Relaxed structures from a DFT study of InMe3 adsorbed on a free monolayer of WSe2

They can include metastable forms and reference structures, such as a clean host or a free molecule. Learned potentials proposed many of the starting structures, and made any amorphous part.

A slab (C3H9InSe32W16), relaxed in r2SCAN+rVV10 with the first atom held:
61
Lattice="13.1999 0 0 -6.5999 11.4314 0 0 0 24" pbc="T T F"
Se 1.65 0.953 5
Se 4.95 0.956 4.984
Se 8.252 0.955 4.985
Se 11.551 0.956 4.987
Se -0.001 3.811 4.984
Se 3.302 3.811 4.985
Se 6.601 3.813 4.986
Se 9.899 3.812 4.986
Se -1.651 6.671 4.985
Se 1.651 6.671 4.984
Se 4.951 6.669 4.985
Se 8.251 6.67 4.987
Se -3.302 9.528 4.987
Se 0.001 9.529 4.984
Se 3.301 9.528 4.985
Se 6.602 9.528 4.986
W 6.601 1.907 6.649
W -1.65 4.766 6.648
W 1.65 4.765 6.647
W 0 7.623 6.649
W 3.301 7.623 6.649
W 6.6 7.622 6.65
W -1.65 10.481 6.648
W 1.651 10.481 6.649
W 4.951 10.481 6.649
W -0.006 1.912 6.655
W 3.308 1.911 6.655
W 9.901 1.907 6.652
W 4.95 4.765 6.651
W 8.25 4.765 6.652
W -3.299 7.623 6.652
W -4.95 10.472 6.657
Se 1.651 0.956 8.311
Se 4.957 0.952 8.313
Se 8.25 0.955 8.315
Se 11.547 0.952 8.319
Se 0 3.821 8.312
Se 3.299 3.818 8.317
Se 6.6 3.811 8.316
Se 9.902 3.813 8.316
Se -1.649 6.67 8.315
Se 1.65 6.67 8.313
Se 4.95 6.67 8.315
Se 8.25 6.671 8.317
Se -3.294 9.526 8.319
Se 0.001 9.528 8.313
Se 3.3 9.528 8.314
Se 6.594 9.523 8.315
H -0.731 2.343 11.033
H 4.025 2.414 11.013
H -4.889 9.709 11.038
H 4.431 0.746 11.467
In 1.667 1.018 11.466
H 0.508 3.543 11.455
H 6.655 10.188 11.467
C 3.76 1.581 11.666
C 0.13 2.545 11.671
C -5.489 10.356 11.679
H 3.915 1.909 12.698
H -0.215 2.525 12.709
H -5.297 10.066 12.716

A slab (C3H9InSe32W16), relaxed in r2SCAN+rVV10 with the first atom held:
61
Lattice="13.1999 0 0 -6.5999 11.4314 0 0 0 24" pbc="T T F"
Se 1.65 0.953 5
Se 4.949 0.952 5.002
Se 8.25 0.953 5.001
Se 11.55 0.952 5
Se 0 3.81 5.01
Se 3.299 3.81 5
Se 6.598 3.808 4.998
Se 9.899 3.81 4.997
Se -1.651 6.668 4.999
Se 1.649 6.668 4.998
Se 4.95 6.667 4.997
Se 8.25 6.669 4.997
Se -3.299 9.526 4.998
Se 0 9.526 5.001
Se 3.299 9.528 4.998
Se 6.599 9.526 4.997
W 0 1.896 6.668
W 3.299 1.905 6.666
W 6.599 1.905 6.665
W 9.9 1.905 6.665
W -1.658 4.766 6.666
W 1.657 4.767 6.667
W 4.95 4.763 6.663
W 8.248 4.763 6.66
W -3.301 7.621 6.663
W 0 7.62 6.665
W 3.301 7.622 6.66
W 6.599 7.62 6.662
W -4.95 10.477 6.661
W -1.651 10.478 6.665
W 1.65 10.478 6.665
W 4.949 10.478 6.663
Se 1.652 0.945 8.326
Se 11.548 0.948 8.332
Se 4.949 0.952 8.331
Se 8.25 0.953 8.331
Se -0.001 3.81 8.321
Se 3.303 3.811 8.332
Se 6.6 3.811 8.328
Se 9.892 3.812 8.325
Se -1.653 6.67 8.331
Se 1.655 6.674 8.326
Se 4.949 6.669 8.327
Se 8.249 6.667 8.327
Se -3.302 9.525 8.328
Se 0 9.525 8.331
Se 3.3 9.525 8.328
Se 6.6 9.525 8.327
H 2.383 2.447 11.079
H 10.823 2.395 11.072
H -0.044 6.543 11.083
H 1.107 1.256 11.41
H 10.427 4.093 11.414
H 1.625 6.036 11.419
In -0.012 3.795 11.474
C 1.496 2.238 11.678
C 11.086 3.264 11.676
C 0.579 5.879 11.683
H 1.801 2.211 12.728
H 10.911 3.007 12.724
H 0.447 6.156 12.733
